Relaxed surfaces of CrAuAg2S4 (Pbam)

Miller indices refer to the conventional cell with roughly a = 7.2 Å, b = 12.5 Å, c = 3.5 Å. A slab's termination, or an adsorbate's site, needn't be the most stable one. Unless it was free, the lattice is the bulk crystal's, which may come from another functional.

A (100) slab (8 Ag, 4 Au, 4 Cr and 16 S atoms), relaxed in r2SCAN:
32
Lattice="3.5387 0 0 0 12.5222 0 0 0 29.8869" pbc="T T F"
S 3.497 5.809 7.919
Ag 3.048 3.531 8.437
S 1.962 1.426 8.978
Au 1.723 6.357 9.413
Cr 0.147 0.012 9.896
S 1.92 11.014 10.006
Ag 1.547 3.089 10.754
S 3.49 7.098 10.808
Ag 1.83 9.412 11.754
S 0.095 0.955 12.024
S 1.685 4.572 12.639
Cr 3.464 6.155 13.065
Au 1.857 12.435 13.244
S 1.702 7.74 13.501
Ag 1.766 2.923 14.42
S 0.084 11.46 14.507
S 3.459 5.199 15.331
Ag 1.777 9.185 15.418
S 1.84 1.479 16.336
Au 1.686 6.174 16.594
Cr 0.079 12.416 16.773
S 1.858 10.833 17.198
S 3.448 7.216 17.813
Ag 1.713 3.151 18.084
S 0.053 0.836 19.03
Ag 1.995 9.35 19.084
S 1.622 4.753 19.832
Cr 3.396 6.273 19.942
Au 1.82 0.096 20.424
S 1.581 7.687 20.86
Ag 0.495 9.792 21.401
S 0.046 12.071 21.919

A (110) slab (16 Ag, 8 Au, 8 Cr and 32 S atoms), relaxed in r2SCAN with the first 26 atoms held:
64
Lattice="3.5387 0 0 0 28.8708 0 0 0 26.5105" pbc="T T F"
Ag 1.769 2.217 11.069
Ag 1.769 16.652 11.069
Au 1.769 5.431 11.49
Au 1.769 12.649 11.49
Au 1.769 19.867 11.49
Au 1.769 27.084 11.49
Ag 1.769 8.646 11.912
Ag 1.769 23.081 11.912
S 0 11.199 12.161
S 0 25.634 12.161
S 0 5.584 13.081
S 0 20.02 13.081
S 1.769 2.516 13.43
S 1.769 16.952 13.43
Ag 1.769 0.201 14.052
Ag 1.769 14.636 14.052
S 1.769 9.278 14.225
S 1.769 23.714 14.225
Cr 0 3.645 14.605
Cr 0 10.863 14.605
Cr 0 18.08 14.605
Cr 0 25.298 14.605
S 1.769 12.447 14.985
S 1.769 26.882 14.985
Ag 1.769 7.089 15.158
Ag 1.769 21.525 15.158
S 1.769 6.138 7.272
S 1.769 20.573 7.272
Ag 1.769 3.809 7.837
Ag 1.769 18.244 7.837
S 1.769 12.932 8.014
S 1.769 27.367 8.014
Cr 0 7.044 8.549
Cr 0 21.48 8.549
Cr 0 14.348 8.633
Cr 0 28.783 8.633
S 1.769 1.578 8.718
S 1.769 16.013 8.718
Ag 1.769 10.716 8.875
Ag 1.769 25.151 8.875
S 1.769 8.4 9.512
S 1.769 22.836 9.512
S 0 5.182 9.927
S 0 19.617 9.927
S 0 14.149 10.952
S 0 28.584 10.952
S 1.769 4.739 15.906
S 1.769 19.174 15.906
S 0 1.663 15.997
S 0 16.098 15.997
S 0 10.527 17.024
S 0 24.963 17.024
Ag 0 6.125 17.258
Ag 0 20.561 17.257
Au 1.769 1.226 17.496
Au 1.769 15.662 17.496
Ag 0 12.882 17.636
Ag 0 27.317 17.638
Au 1.769 9.202 17.888
Au 1.769 23.637 17.889
S 0 7.941 18.847
S 0 22.377 18.848
S 0 0.507 18.907
S 0 14.942 18.906
